Relaxed crystal structures

MgCo3Al8O16 (P-4m2), relaxed in r2SCAN+U:
{"group": "P-4m2", "cell": {"a": 5.729, "c": 8.102}, "sites": [["Mg", "1a", 0, 0, 0], ["Co", "1c", 0.5, 0.5, 0.5], ["Co", "2g", 0, 0.5, 0.2506], ["Al", "4j", 0.2501, 0, 0.3745], ["Al", "4k", 0.2491, 0.5, 0.875], ["O", "4j", 0.2773, 0, 0.1385], ["O", "4k", 0.2207, 0.5, 0.6398], ["O", "4j", 0.2207, 0, 0.6102], ["O", "4k", 0.2792, 0.5, 0.1105]]}

CoSc2O4 (Pnma), relaxed in r2SCAN+U:
{"group": "Pnma", "cell": {"a": 9.009, "b": 3.088, "c": 11.348}, "sites": [["Co", "4c", 0.764, 0.25, 0.6111], ["Sc", "4c", 0.429, 0.25, 0.1137], ["Sc", "4c", 0.4232, 0.25, 0.6194], ["O", "4c", 0.2135, 0.25, 0.1576], ["O", "4c", 0.1279, 0.25, 0.4876], ["O", "4c", 0.4718, 0.25, 0.7975], ["O", "4c", 0.4069, 0.25, 0.4169]]}
